Relaxed structures from a DFT study of gaseous Se(NH2)2; name: diamidoselenium

They can include metastable forms and fragments. An ion may have rearranged or come apart. Learned potentials proposed many of the starting structures.

The neutral form of Se(NH2)2 (4 H, 2 N and 1 Se atoms, singlet), relaxed in ωB97X-D3(BJ):
7
pbc="F F F"
Se 0.252 0.419 -1.145
N 1.134 -0.917 -0.267
H 1.631 -0.613 0.559
H 0.563 -1.727 -0.075
N -1.068 1.028 -0.039
H -0.731 1.467 0.805
H -1.781 0.342 0.162

The cation of Se(NH2)2 (4 H, 2 N and 1 Se atoms, charge +1, doublet), relaxed in ωB97X-D3(BJ):
7
pbc="F F F"
Se 0.554 0.946 0.157
N 1.162 -0.596 -0.417
H 2.144 -0.732 -0.628
H 0.518 -1.373 -0.523
N -1.141 0.422 0.345
H -1.785 0.937 -0.246
H -1.452 0.396 1.311

The anion of Se(NH2)2 (4 H, 2 N and 1 Se atoms, charge -1, doublet), relaxed in ωB97X-D3(BJ):
7
pbc="F F F"
Se 0.228 0.41 -0.658
N 1.628 -1.123 -0.462
H 2.036 -1.02 0.464
H 1.098 -1.991 -0.434
N -1.479 1.393 0.03
H -1.295 1.639 1
H -2.217 0.693 0.06
